Relaxed point defects in ZnMoN2 (P63/mmc)

Each is one defect in a periodic cell, named by the atoms that it adds and removes. Nearby atoms may have rearranged, and its site needn't be the most stable one. Unless it was free, the lattice is the bulk crystal's, which may come from another functional.

One interstitial N atom (Mo24N49Zn24, charge -2, atomic moments summing to 0.9 μB), loosely relaxed in r2SCAN:
97
Lattice="8.713 5.0305 0 0 10.0609 0 0 0 10.8089" pbc="T T T"
Zn 1.435 2.496 0.025
Zn 2.917 5.033 0.044
Zn 5.829 5.039 0.021
Zn 7.274 7.543 0.025
Zn 8.707 10.055 0.021
Zn 4.468 12.587 0.014
Zn 7.328 12.603 0.019
N 1.115 9.003 1.299
N 4.596 9.064 1.323
N 0.057 1.687 1.404
N 7.194 4.182 1.422
N 1.42 4.304 1.436
N 4.356 4.274 1.417
N 5.897 6.667 1.409
N 2.905 6.803 1.435
N 7.278 9.209 1.428
N 8.595 11.671 1.406
N 5.765 11.754 1.421
N 2.922 1.988 1.583
Mo 2.843 9.293 2.261
Mo 2.893 5.123 2.745
Mo 5.82 5.05 2.74
Mo 1.258 7.459 2.708
Mo 4.536 7.492 2.723
Mo 7.296 7.53 2.721
Mo 5.825 10.078 2.699
Mo 8.641 10.085 2.74
N 2.513 11.172 2.652
Mo 7.209 12.564 2.727
Mo 8.637 15.032 2.692
Mo 1.424 2.749 2.764
Mo 4.442 2.681 2.76
N 2.921 1.793 3.934
N 1.378 9.175 3.935
N 4.352 9.233 3.94
N 0.041 1.685 4.018
N 7.244 4.192 4.03
N 2.898 6.741 4.033
N 7.234 9.216 4.022
N 5.79 11.755 4.032
N 1.412 4.3 4.064
N 4.359 4.283 4.078
N 5.894 6.693 4.07
N 8.62 11.709 4.074
Zn 2.896 10.075 5.162
Zn 0.016 0.014 5.371
Zn 1.413 2.538 5.442
Zn 4.44 2.571 5.45
Zn 2.908 5.098 5.431
Zn 5.825 5.088 5.438
Zn 1.472 7.587 5.371
Zn 4.328 7.603 5.374
Zn 7.276 7.564 5.409
Zn 5.772 10.054 5.377
Zn 8.688 10.099 5.44
Zn 7.276 12.598 5.412
N 2.902 3.344 6.821
N 5.807 3.357 6.833
N 1.45 5.854 6.838
N 4.351 5.859 6.841
N 7.258 5.863 6.825
N 2.902 8.379 6.778
N 5.809 8.376 6.8
N 8.71 8.385 6.828
N 1.459 10.897 6.766
N 4.35 10.906 6.779
N 7.255 10.887 6.829
N 8.705 13.403 6.794
Mo 2.901 10.053 8.04
Mo 1.452 2.503 8.113
Mo 2.9 5.019 8.135
Mo 5.804 5.027 8.126
Mo 1.446 7.541 8.083
Mo 4.354 7.54 8.088
Mo 7.26 7.536 8.108
Mo 5.8 10.05 8.09
Mo 8.707 10.054 8.127
Mo 4.346 12.564 8.117
Mo 7.254 12.564 8.107
Mo 8.71 15.078 8.079
N -0.001 3.341 9.414
N 2.901 3.322 9.448
N 1.451 5.875 9.416
N 4.352 5.877 9.416
N 7.274 5.858 9.401
N 2.902 8.389 9.353
N 5.814 8.371 9.368
N 1.456 10.882 9.367
N 4.347 10.886 9.378
N 7.244 10.888 9.406
N 5.812 13.405 9.411
N 8.701 13.403 9.356
Zn 2.926 10.144 10.706
Zn 8.712 5.041 10.78
Zn 1.497 7.524 10.765
Zn 4.37 7.536 10.786
Zn 5.849 10.039 10.806

One interstitial Zn atom (Mo24N48Zn25, charge +2), loosely relaxed in r2SCAN:
97
Lattice="8.713 5.0305 0 0 10.0609 0 0 0 10.8089" pbc="T T T"
N 1.447 4.186 1.362
N 4.352 4.177 1.364
N 2.898 6.696 1.363
N 5.807 6.696 1.365
N 8.708 6.699 1.37
N 1.45 9.209 1.366
N 4.358 9.208 1.361
N 7.257 9.207 1.365
N 2.903 11.728 1.374
N 5.803 11.725 1.365
N 8.711 11.726 1.363
N 7.253 14.238 1.356
Mo 1.448 2.519 2.649
Mo 2.906 5.024 2.648
Mo 5.797 5.016 2.646
Mo 4.358 7.523 2.648
Mo 2.917 10.037 2.647
Mo 5.817 10.044 2.648
Mo 8.705 10.055 2.649
Mo 7.257 12.553 2.646
Mo 8.697 15.069 2.643
Mo 1.448 7.53 2.655
Mo 7.257 7.53 2.658
Mo 4.356 12.562 2.655
N 1.449 4.222 3.905
N 4.33 4.174 3.942
N 2.907 6.717 3.939
N 5.82 6.673 3.943
N 8.702 6.699 3.94
N 1.451 9.197 3.932
N 4.389 9.187 3.904
N 7.283 9.203 3.945
N 5.793 11.705 3.944
N 8.703 11.748 3.944
N 7.227 14.22 3.896
N 2.911 11.73 3.95
Zn 1.431 10.861 5.01
Zn 4.219 2.442 5.373
Zn 5.551 4.913 5.362
Zn 0.024 5.285 5.374
Zn 2.908 5.31 5.378
Zn 4.609 7.438 5.37
Zn 7.43 7.485 5.38
Zn 1.461 7.719 5.382
Zn 6.062 9.95 5.373
Zn 7.037 12.436 5.362
Zn 1.487 3.155 5.495
Zn 8.087 4.696 5.511
Zn 3.504 9.757 5.502
N 0.012 3.381 6.817
N 2.94 3.382 6.819
N 5.836 3.381 6.781
N 1.471 5.892 6.79
N 4.375 5.892 6.797
N 7.277 5.907 6.828
N 0.027 8.399 6.823
N 2.921 8.396 6.82
N 5.827 8.408 6.786
N 4.389 10.933 6.821
N 7.283 10.921 6.798
N 1.476 0.866 6.904
Mo 0.027 0.028 8.127
Mo 1.474 2.539 8.125
Mo 4.385 2.543 8.09
Mo 0.021 5.051 8.092
Mo 2.924 5.051 8.092
Mo 5.834 5.058 8.09
Mo 1.475 7.566 8.094
Mo 4.374 7.569 8.091
Mo 7.276 7.574 8.094
Mo 2.923 10.087 8.125
Mo 5.827 10.085 8.092
Mo 7.285 12.603 8.089
N 1.476 0.862 9.419
N 0.009 3.382 9.387
N 2.939 3.381 9.387
N 5.833 3.377 9.369
N 1.473 5.886 9.372
N 4.377 5.888 9.371
N 7.271 5.897 9.389
N 0.021 8.392 9.387
N 2.927 8.391 9.388
N 5.825 8.407 9.372
N 4.39 10.928 9.387
N 7.281 10.921 9.371
Zn 1.461 2.519 10.793
Zn 4.36 2.518 10.78
Zn 0.004 5.031 10.776
Zn 2.911 5.035 10.776
Zn 5.812 5.034 10.773
Zn 1.457 7.548 10.778
Zn 4.361 7.549 10.775
Zn 7.267 7.549 10.781
Zn 0.001 10.06 10.785
Zn 2.911 10.064 10.791
Zn 5.815 10.065 10.776
Zn 7.264 12.576 10.772

One interstitial Zn atom (Mo24N48Zn25, charge +1, atomic moments summing to 0.9 μB), loosely relaxed in r2SCAN:
97
Lattice="8.713 5.0305 0 0 10.0609 0 0 0 10.8089" pbc="T T T"
N 1.451 4.185 1.358
N 4.359 4.179 1.36
N 2.903 6.693 1.357
N 5.807 6.694 1.361
N 8.706 6.7 1.359
N 1.453 9.205 1.356
N 4.361 9.206 1.358
N 7.259 9.21 1.363
N 2.91 11.729 1.361
N 5.809 11.726 1.36
N 8.711 11.721 1.359
N 7.257 14.239 1.355
Mo 1.453 2.513 2.643
Mo 2.908 5.024 2.647
Mo 5.803 5.018 2.646
Mo 1.451 7.53 2.645
Mo 4.36 7.525 2.647
Mo 7.257 7.532 2.649
Mo 2.917 10.041 2.64
Mo 5.814 10.044 2.648
Mo 8.708 10.052 2.648
Mo 4.357 12.561 2.647
Mo 7.258 12.557 2.645
Mo 8.705 15.072 2.639
N 1.452 4.218 3.907
N 4.333 4.173 3.943
N 2.908 6.719 3.938
N 5.823 6.676 3.946
N 8.702 6.701 3.929
N 1.453 9.196 3.92
N 4.385 9.19 3.905
N 7.284 9.204 3.946
N 2.915 11.733 3.935
N 5.794 11.708 3.943
N 8.706 11.75 3.943
N 7.233 14.222 3.901
Zn 1.441 10.868 5.007
Zn 4.217 2.438 5.372
Zn 5.559 4.916 5.365
Zn 0.024 5.284 5.374
Zn 2.907 5.308 5.377
Zn 4.602 7.44 5.369
Zn 7.433 7.478 5.376
Zn 1.462 7.732 5.379
Zn 6.058 9.946 5.372
Zn 7.042 12.441 5.363
Zn 1.484 3.147 5.498
Zn 8.112 4.708 5.509
Zn 3.493 9.762 5.505
N 0.011 3.379 6.819
N 2.936 3.378 6.822
N 5.833 3.378 6.784
N 1.47 5.891 6.79
N 4.373 5.89 6.797
N 7.276 5.905 6.829
N 0.025 8.399 6.825
N 2.918 8.393 6.821
N 5.827 8.404 6.784
N 4.386 10.933 6.823
N 7.28 10.921 6.797
N 1.469 0.865 6.923
Mo 0.031 0.033 8.136
Mo 1.47 2.527 8.135
Mo 4.381 2.54 8.092
Mo 0.017 5.053 8.094
Mo 2.922 5.052 8.095
Mo 5.831 5.056 8.093
Mo 1.472 7.566 8.096
Mo 4.373 7.573 8.093
Mo 7.275 7.574 8.095
Mo 2.911 10.091 8.13
Mo 5.823 10.081 8.094
Mo 7.284 12.6 8.093
N 1.472 0.861 9.44
N 0.006 3.385 9.392
N 2.936 3.384 9.393
N 5.829 3.375 9.373
N 1.469 5.888 9.377
N 4.374 5.89 9.375
N 7.265 5.896 9.393
N 0.016 8.391 9.393
N 2.924 8.392 9.393
N 5.823 8.405 9.376
N 4.388 10.926 9.392
N 7.276 10.92 9.376
Zn 0.003 0.002 10.789
Zn 1.459 2.521 10.794
Zn 4.36 2.517 10.777
Zn 0.004 5.034 10.777
Zn 2.911 5.035 10.776
Zn 5.812 5.034 10.774
Zn 1.457 7.548 10.776
Zn 4.362 7.547 10.775
Zn 7.267 7.549 10.778
Zn 2.912 10.062 10.791
Zn 5.814 10.064 10.776
Zn 7.265 12.577 10.773

One interstitial Mo atom (Mo25N48Zn24, charge +4, atomic moments summing to 1.8 μB), loosely relaxed in r2SCAN:
97
Lattice="8.713 5.0305 0 0 10.0609 0 0 0 10.8089" pbc="T T T"
Mo 1.441 0.849 0.571
N 4.339 4.191 1.431
N 2.921 6.731 1.437
N 5.823 6.694 1.437
N 7.285 9.228 1.437
N 5.801 11.722 1.439
N 8.71 11.763 1.433
N 1.459 4.227 1.494
N 7.241 4.18 1.496
N 8.664 6.743 1.466
N 1.461 9.176 1.469
N 4.39 9.211 1.493
N 2.952 11.763 1.471
Mo 0.004 5.047 2.726
Mo 2.916 5.045 2.726
Mo 5.802 5.028 2.725
Mo 1.463 7.527 2.715
Mo 4.373 7.539 2.73
Mo 7.247 7.562 2.719
Mo 5.83 10.061 2.731
Mo 4.385 12.59 2.715
Mo 7.259 12.573 2.726
Mo 1.462 2.549 2.766
Mo 2.942 10.048 2.764
Mo 8.694 15.078 2.765
N 0.001 1.683 4.035
N 2.917 1.686 4.033
N 1.456 4.222 4.016
N 4.358 4.191 4.001
N 7.243 4.183 4.017
N 0.007 6.716 4
N 2.911 6.71 4.001
N 5.817 6.706 4.002
N 1.456 9.217 4.034
N 4.38 9.215 4.024
N 7.271 9.225 4.003
N 5.814 11.739 4.001
Zn 1.454 2.514 5.428
Zn 0.005 5.027 5.413
Zn 2.91 5.03 5.413
Zn 5.807 5.022 5.411
Zn 1.452 7.539 5.409
Zn 4.36 7.539 5.416
Zn 7.263 7.54 5.412
Zn 2.906 10.055 5.427
Zn 5.813 10.051 5.416
Zn 4.362 12.57 5.41
Zn 7.258 12.564 5.411
Zn 8.709 15.085 5.429
N 1.445 0.838 6.802
N 2.902 3.353 6.797
N 5.808 3.355 6.804
N 1.445 5.86 6.806
N 4.35 5.867 6.799
N 7.248 5.873 6.799
N 2.895 8.374 6.796
N 5.797 8.384 6.804
N 8.698 8.385 6.8
N 4.356 10.903 6.797
N 7.255 10.898 6.798
N 8.707 13.407 6.796
Mo 1.443 2.508 8.076
Mo 4.357 2.519 8.078
Mo 2.901 5.026 8.081
Mo 5.802 5.033 8.082
Mo 8.709 5.032 8.073
Mo 1.444 7.535 8.079
Mo 4.342 7.544 8.083
Mo 7.244 7.549 8.082
Mo 2.892 10.061 8.076
Mo 5.8 10.064 8.083
Mo 8.7 10.055 8.083
Mo 7.257 12.573 8.08
N 1.442 0.837 9.349
N 2.934 3.365 9.35
N 5.81 3.355 9.393
N 1.446 5.859 9.394
N 4.351 5.867 9.368
N 7.224 5.887 9.356
N 2.891 8.349 9.354
N 5.794 8.386 9.393
N 8.673 8.397 9.356
N 4.376 10.92 9.353
N 7.254 10.898 9.369
N 8.711 13.374 9.35
Zn 1.45 3.308 10.624
Zn 3.567 9.671 10.632
Zn 8.034 14.692 10.625
Zn 4.239 2.459 10.768
Zn 5.542 4.905 10.796
Zn 2.915 5.334 10.802
Zn 4.596 7.386 10.804
Zn 7.365 7.481 10.773
Zn 1.439 7.673 10.771
Zn 6.058 9.923 10.805
Zn 8.681 10.356 10.801
Zn 7.002 12.41 10.798

One interstitial Mo atom (Mo25N48Zn24, charge +2), loosely relaxed in r2SCAN:
97
Lattice="8.713 5.0305 0 0 10.0609 0 0 0 10.8089" pbc="T T T"
Mo 1.456 10.899 0.639
N 4.335 4.19 1.426
N 2.913 6.731 1.426
N 5.82 6.695 1.425
N 7.28 9.225 1.427
N 5.793 11.723 1.427
N 8.706 11.761 1.424
N 2.97 1.717 1.494
N 1.453 4.224 1.495
N 7.235 4.179 1.496
N 8.648 6.749 1.487
N 1.453 9.147 1.492
N 4.383 9.21 1.495
Mo 4.377 2.527 2.726
Mo -0.001 5.047 2.727
Mo 2.908 5.048 2.724
Mo 5.798 5.03 2.726
Mo 1.454 7.524 2.724
Mo 4.371 7.537 2.728
Mo 7.24 7.56 2.722
Mo 5.825 10.058 2.728
Mo 7.253 12.568 2.724
Mo 1.452 2.552 2.789
Mo 8.684 5.018 2.788
Mo 2.938 10.045 2.791
N 1.453 4.239 4.027
N 4.354 4.2 4.003
N 7.222 4.171 4.026
N 2.914 6.709 4.003
N 5.806 6.702 4.004
N 4.392 9.203 4.033
N 7.267 9.231 4.003
N 5.815 11.733 4.003
N 8.708 11.74 4.004
N 2.915 1.686 4.055
N 8.699 6.717 4.053
N 1.451 9.211 4.053
Zn 1.453 2.52 5.427
Zn 2.909 5.03 5.409
Zn 5.804 5.034 5.41
Zn 1.451 7.533 5.407
Zn 4.354 7.54 5.411
Zn 7.253 7.548 5.407
Zn 2.909 10.056 5.426
Zn 5.812 10.063 5.41
Zn 8.707 10.058 5.411
Zn 4.367 12.581 5.407
Zn 7.262 12.569 5.408
Zn 8.705 15.085 5.427
N 1.446 0.838 6.78
N 2.914 3.362 6.783
N 5.81 3.355 6.802
N 1.45 5.863 6.804
N 4.354 5.867 6.796
N 7.242 5.876 6.787
N 2.9 8.365 6.784
N 5.802 8.386 6.799
N 8.694 8.392 6.788
N 4.369 10.907 6.783
N 7.26 10.898 6.796
N 8.708 13.397 6.784
Mo 0.001 0.002 8.056
Mo 1.449 2.507 8.056
Mo 4.359 2.517 8.075
Mo 2.904 5.026 8.08
Mo 5.805 5.032 8.08
Mo 1.448 7.538 8.076
Mo 4.349 7.544 8.078
Mo 7.249 7.548 8.078
Mo 2.894 10.064 8.054
Mo 5.804 10.065 8.078
Mo 8.708 10.059 8.081
Mo 7.26 12.572 8.079
N 1.447 0.837 9.311
N 2.926 3.367 9.339
N 7.234 5.879 9.344
N 2.903 8.355 9.339
N 8.688 8.397 9.343
N 4.378 10.91 9.338
N 8.708 13.384 9.34
N 1.452 5.861 9.397
N 4.355 5.867 9.374
N 5.798 8.388 9.393
N 7.259 10.897 9.374
N 5.812 13.415 9.395
Zn 1.452 3.204 10.643
Zn 3.495 9.717 10.641
Zn 8.121 14.745 10.644
Zn 4.22 2.442 10.766
Zn 5.584 4.914 10.805
Zn 2.912 5.286 10.807
Zn 4.565 7.412 10.806
Zn 7.388 7.469 10.769
Zn 1.447 7.695 10.768
Zn 6.025 9.943 10.807
Zn 8.697 10.313 10.807
Zn 7.039 12.439 10.804

One interstitial Mo atom (Mo25N48Zn24, charge +3, atomic moments summing to 2.7 μB), loosely relaxed in r2SCAN:
97
Lattice="8.713 5.0305 0 0 10.0609 0 0 0 10.8089" pbc="T T T"
Zn 5.563 4.891 0.001
Zn 4.621 7.371 -0.001
Zn 7.008 12.438 0
Mo 1.562 0.907 0.464
N 4.334 4.19 1.436
N 2.909 6.737 1.434
N 5.825 6.684 1.443
N 7.287 9.215 1.433
N 5.797 11.719 1.437
N 8.701 11.767 1.44
N 2.977 1.72 1.492
N 1.443 4.229 1.495
N 7.239 4.18 1.497
N 8.684 6.689 1.486
N 1.422 9.21 1.491
N 4.386 9.197 1.494
Mo 2.904 5.042 2.726
Mo 5.797 5.027 2.734
Mo 1.442 7.535 2.722
Mo 4.364 7.534 2.73
Mo 7.243 7.542 2.725
Mo 5.822 10.053 2.728
Mo 8.706 10.073 2.727
Mo 4.378 12.586 2.729
Mo 7.254 12.566 2.734
Mo 1.439 2.541 2.764
Mo 8.682 5.013 2.79
Mo 2.922 10.033 2.764
N 2.906 1.677 4.034
N 1.448 4.217 4.018
N 4.349 4.191 4.008
N 2.901 6.706 3.999
N 5.804 6.702 4.011
N 8.696 6.716 4.043
N 1.452 9.204 4.044
N 4.374 9.206 4.022
N 7.261 9.219 4.001
N 5.808 11.73 4.009
N 8.711 11.735 4.01
N 7.235 14.237 4.038
Zn 1.452 2.513 5.413
Zn 2.904 5.029 5.409
Zn 5.803 5.017 5.415
Zn 1.447 7.532 5.409
Zn 4.353 7.532 5.41
Zn 7.255 7.536 5.411
Zn 5.812 10.048 5.41
Zn 2.905 10.051 5.41
Zn 8.71 10.052 5.409
Zn 4.357 12.566 5.407
Zn 7.254 12.562 5.414
Zn 8.702 15.079 5.424
N 1.44 0.837 6.777
N 2.908 3.36 6.787
N 5.809 3.358 6.809
N 1.446 5.862 6.804
N 4.353 5.865 6.802
N 7.244 5.876 6.802
N 2.896 8.365 6.789
N 5.797 8.386 6.803
N 8.689 8.391 6.792
N 4.363 10.906 6.786
N 7.256 10.902 6.801
N 8.706 13.403 6.798
Mo 2.895 10.06 8.048
Mo 1.443 2.516 8.051
Mo 4.357 2.521 8.077
Mo 2.901 5.027 8.081
Mo 5.805 5.036 8.09
Mo 8.704 5.03 8.067
Mo 1.443 7.534 8.083
Mo 4.344 7.544 8.081
Mo 7.24 7.552 8.085
Mo 5.8 10.067 8.08
Mo 8.701 10.059 8.081
Mo 7.259 12.578 8.088
N 1.448 0.84 9.281
N 2.928 3.366 9.344
N 2.89 8.351 9.339
N 8.673 8.396 9.343
N 4.371 10.917 9.342
N 5.807 3.355 9.395
N 1.449 5.862 9.396
N 4.353 5.868 9.375
N 7.234 5.889 9.366
N 0.001 8.355 9.362
N 5.795 8.389 9.395
N 7.256 10.901 9.373
Zn 1.433 3.33 10.62
Zn 3.598 9.64 10.62
Zn 8.091 4.672 10.664
Zn 4.23 2.45 10.77
Zn 2.917 5.34 10.806
Zn 7.414 7.468 10.801
Zn 1.454 7.728 10.796
Zn 6.08 9.926 10.806
Zn 8.691 10.383 10.805

One interstitial Mo atom (Mo25N48Zn24, charge +1, atomic moments summing to 2.7 μB), loosely relaxed in r2SCAN:
97
Lattice="8.713 5.0305 0 0 10.0609 0 0 0 10.8089" pbc="T T T"
Zn 5.565 4.823 0.006
Zn 0.051 5.341 0.008
Zn 2.9 5.308 0.006
Zn 7.524 7.388 0.012
Zn 7.014 12.435 0.004
Mo 1.592 10.819 0.4
N 4.316 4.2 1.444
N 2.896 6.748 1.426
N 5.833 6.697 1.447
N 7.285 9.211 1.448
N 5.769 11.729 1.429
N 8.688 11.772 1.442
N 2.916 1.755 1.523
N 1.428 4.23 1.493
N 7.218 4.198 1.494
N 8.705 6.713 1.542
N 1.391 9.177 1.524
N 4.377 9.213 1.514
Mo 4.35 2.549 2.741
Mo 5.782 5.041 2.737
Mo 2.892 5.057 2.729
Mo 1.422 7.538 2.74
Mo 4.355 7.545 2.73
Mo 5.81 10.066 2.73
Mo 8.693 10.083 2.737
Mo 7.233 12.578 2.73
Mo 1.433 2.557 2.793
Mo 8.668 5.03 2.795
Mo 7.247 7.556 2.752
Mo 2.917 10.056 2.79
N 1.436 4.237 4.04
N 4.34 4.215 4.02
N 7.215 4.185 4.041
N 2.895 6.716 4.009
N 5.791 6.711 4.018
N 4.377 9.212 4.033
N 7.25 9.239 4.018
N 5.798 11.743 4.01
N 8.687 11.743 4.019
N 2.906 1.697 4.058
N 8.682 6.727 4.072
N 1.437 9.213 4.058
Zn 1.444 2.53 5.411
Zn 4.355 2.524 5.404
Zn 2.897 5.042 5.404
Zn 5.793 5.034 5.411
Zn 8.695 5.029 5.412
Zn 1.441 7.542 5.405
Zn 4.346 7.543 5.401
Zn 7.243 7.554 5.416
Zn 2.9 10.063 5.404
Zn 5.806 10.068 5.401
Zn 8.7 10.069 5.412
Zn 7.247 12.574 5.404
N 1.447 0.84 6.749
N 2.918 3.37 6.774
N 5.812 3.358 6.804
N 1.448 5.861 6.805
N 4.355 5.866 6.8
N 7.234 5.882 6.79
N 2.902 8.359 6.772
N 5.803 8.386 6.8
N 8.687 8.398 6.791
N 4.376 10.911 6.77
N 7.262 10.899 6.8
N 8.705 13.391 6.775
Mo 1.451 2.521 8.03
Mo 2.905 10.058 8.025
Mo 8.706 15.086 8.03
Mo 4.359 2.523 8.072
Mo 2.905 5.026 8.08
Mo 5.808 5.033 8.086
Mo 1.446 7.536 8.073
Mo 4.348 7.541 8.072
Mo 7.247 7.551 8.087
Mo 5.806 10.068 8.071
Mo 8.71 10.057 8.087
Mo 7.264 12.573 8.079
N 1.449 0.839 9.222
N 2.922 3.364 9.331
N 7.246 5.879 9.347
N 2.903 8.357 9.318
N 8.694 8.388 9.348
N 4.378 10.911 9.316
N 8.71 13.391 9.332
N 1.456 5.866 9.391
N 4.359 5.862 9.379
N 5.795 8.39 9.39
N 7.266 10.898 9.38
N 5.811 13.409 9.389
Zn 3.655 9.625 10.614
Zn 1.451 3.194 10.667
Zn 8.128 14.75 10.667
Zn 4.668 7.335 10.799
Zn 1.48 7.787 10.791
Zn 6.143 9.886 10.8
Zn 4.16 12.424 10.789

N in place of one Zn atom (Mo24N49Zn23, charge -1), loosely relaxed in r2SCAN:
96
Lattice="8.713 5.0305 0 0 10.0609 0 0 0 10.8089" pbc="T T T"
Zn 1.383 2.061 0.019
Zn 0.025 4.723 0.008
Zn 7.395 7.075 0.023
N 0.009 9.644 0.672
N 1.267 9.243 1.333
N 7.474 14.266 1.335
N 2.91 1.828 1.425
N 1.475 4.339 1.449
N 4.416 4.347 1.402
N 0.019 6.803 1.442
N 2.906 6.856 1.414
N 5.85 6.854 1.425
N 4.33 9.374 1.399
N 7.272 9.37 1.449
N 5.844 11.891 1.416
N 0.025 1.937 1.541
Mo 0.02 0.189 2.708
Mo 1.494 2.706 2.741
Mo 4.393 2.688 2.694
Mo 0.018 5.181 2.729
Mo 2.94 5.199 2.699
Mo 5.847 5.208 2.713
Mo 1.449 7.669 2.715
Mo 4.361 7.713 2.689
Mo 7.263 7.737 2.743
Mo 2.907 10.239 2.709
Mo 5.812 10.231 2.698
Mo 7.306 12.694 2.718
N 0.017 1.823 4.044
N 2.94 1.83 4.005
N 4.393 4.344 3.986
N 7.298 4.345 3.989
N 1.488 4.35 4.018
N 0.017 6.84 4.028
N 2.931 6.852 3.998
N 5.81 6.863 4.006
N 1.45 9.378 3.987
N 4.35 9.374 3.98
N 7.255 9.382 4.018
N 5.815 11.883 3.999
Zn 1.446 2.532 5.432
Zn 4.354 2.54 5.404
Zn 2.911 5.061 5.405
Zn 5.814 5.065 5.403
Zn 1.458 7.58 5.409
Zn 4.355 7.573 5.402
Zn 7.261 7.56 5.434
Zn 2.894 10.095 5.403
Zn 5.795 10.091 5.404
Zn 8.708 10.073 5.427
Zn 7.251 12.61 5.41
Zn 8.709 5.042 5.453
N 2.879 3.297 6.804
N 1.424 5.799 6.808
N 4.327 5.814 6.799
N 7.241 5.807 6.823
N 2.884 8.33 6.79
N 5.788 8.327 6.806
N 8.688 8.321 6.83
N 1.428 10.839 6.819
N 4.34 10.843 6.798
N 7.241 10.83 6.807
N 5.783 13.362 6.79
N 8.689 13.359 6.802
Mo 1.436 2.441 8.112
Mo 2.876 4.961 8.101
Mo 5.775 4.965 8.087
Mo 1.42 7.468 8.081
Mo 4.327 7.478 8.094
Mo 7.223 7.469 8.116
Mo 2.885 9.995 8.086
Mo 5.781 9.991 8.101
Mo 8.685 9.981 8.114
Mo 4.332 12.509 8.092
Mo 7.237 12.498 8.081
Mo 8.69 15.001 8.16
N 8.688 13.281 9.334
N 2.892 3.268 9.386
N 1.428 5.779 9.397
N 4.33 5.789 9.382
N 7.203 5.771 9.364
N 2.877 8.302 9.378
N 5.773 8.298 9.388
N 8.689 8.278 9.414
N 1.468 10.808 9.36
N 4.335 10.819 9.38
N 7.237 10.81 9.397
N 5.788 13.332 9.378
Zn 2.909 4.733 10.799
Zn 5.898 4.757 10.78
Zn 1.41 7.336 10.755
Zn 4.393 7.268 10.792
Zn 2.848 9.791 10.778
Zn 5.848 9.759 10.8
Zn 4.368 12.299 10.787
Zn 7.343 12.357 10.758

N in place of one Zn atom (Mo24N49Zn23, charge -3), loosely relaxed in r2SCAN:
96
Lattice="8.713 5.0305 0 0 10.0609 0 0 0 10.8089" pbc="T T T"
Zn 3.286 5.268 0.03
Zn 5.454 10.301 0.014
Zn 6.979 5.578 0.183
Zn 1.77 10.622 0.177
N 0.011 1.661 0.403
N 4.347 4.16 1.438
N 0.017 6.701 1.449
N 2.92 6.696 1.406
N 4.393 9.193 1.439
N 5.824 11.726 1.401
N 2.868 1.656 1.476
N 1.447 4.127 1.515
N 5.878 6.687 1.479
N 1.44 9.215 1.511
N 7.295 9.158 1.51
N 7.299 14.241 1.514
N 0.014 1.647 1.757
Mo 0.016 4.996 2.732
Mo 2.911 4.993 2.716
Mo 5.801 4.984 2.722
Mo 1.479 7.502 2.71
Mo 4.383 7.498 2.707
Mo 2.945 10.016 2.721
Mo 5.838 10.026 2.715
Mo 4.366 12.53 2.705
Mo 7.268 12.53 2.712
Mo 1.494 2.491 2.845
Mo 7.251 7.521 2.849
Mo 0.016 9.982 2.839
N 4.355 4.14 3.998
N 5.764 6.641 4.049
N 0.015 6.677 3.999
N 2.918 6.669 3.984
N 1.513 9.136 4.043
N 4.387 9.17 3.999
N 2.977 11.673 4.045
N 5.821 11.699 3.983
N 7.229 14.165 4.048
N 0.013 1.618 4.139
N 1.478 4.201 4.056
N 7.262 9.234 4.055
Zn 1.46 2.444 5.429
Zn 0.001 4.98 5.391
Zn 2.912 4.976 5.4
Zn 5.791 4.953 5.398
Zn 1.457 7.478 5.401
Zn 4.34 7.483 5.396
Zn 7.246 7.47 5.429
Zn 2.915 9.989 5.396
Zn 5.799 10.003 5.399
Zn 4.37 12.51 5.396
Zn 7.253 12.504 5.402
Zn 8.706 15.007 5.438
N 7.226 5.749 6.734
N 8.699 8.303 6.724
N 1.464 10.779 6.733
N 2.906 3.258 6.771
N 1.451 5.79 6.77
N 4.32 5.763 6.771
N 2.905 8.26 6.781
N 5.781 8.29 6.773
N 4.369 10.793 6.77
N 7.237 10.82 6.771
N 5.784 13.291 6.78
N 8.701 13.288 6.783
Mo 1.441 2.403 8.019
Mo 7.242 7.432 8.02
Mo 8.7 9.976 8.022
Mo 8.699 14.968 8.05
Mo 2.882 4.925 8.077
Mo 5.772 4.91 8.058
Mo 1.442 7.43 8.084
Mo 4.339 7.425 8.072
Mo 2.914 9.94 8.055
Mo 5.801 9.958 8.076
Mo 4.341 12.457 8.071
Mo 7.242 12.461 8.083
N 7.218 5.743 9.162
N 8.698 8.347 9.201
N 1.47 10.771 9.161
N 4.357 5.773 9.309
N 4.331 10.805 9.315
N 2.882 3.251 9.355
N 1.445 5.759 9.365
N 2.902 8.283 9.356
N 5.807 8.281 9.357
N 7.243 10.79 9.368
N 5.781 13.311 9.355
N 8.698 13.32 9.362
Zn 1.368 3.095 10.68
Zn 7.314 8.098 10.688
Zn 8.697 10.525 10.74
Zn 4.303 2.7 10.79
Zn 4.36 7.762 10.787
Zn 1.452 7.937 10.771
Zn 7.204 12.954 10.775
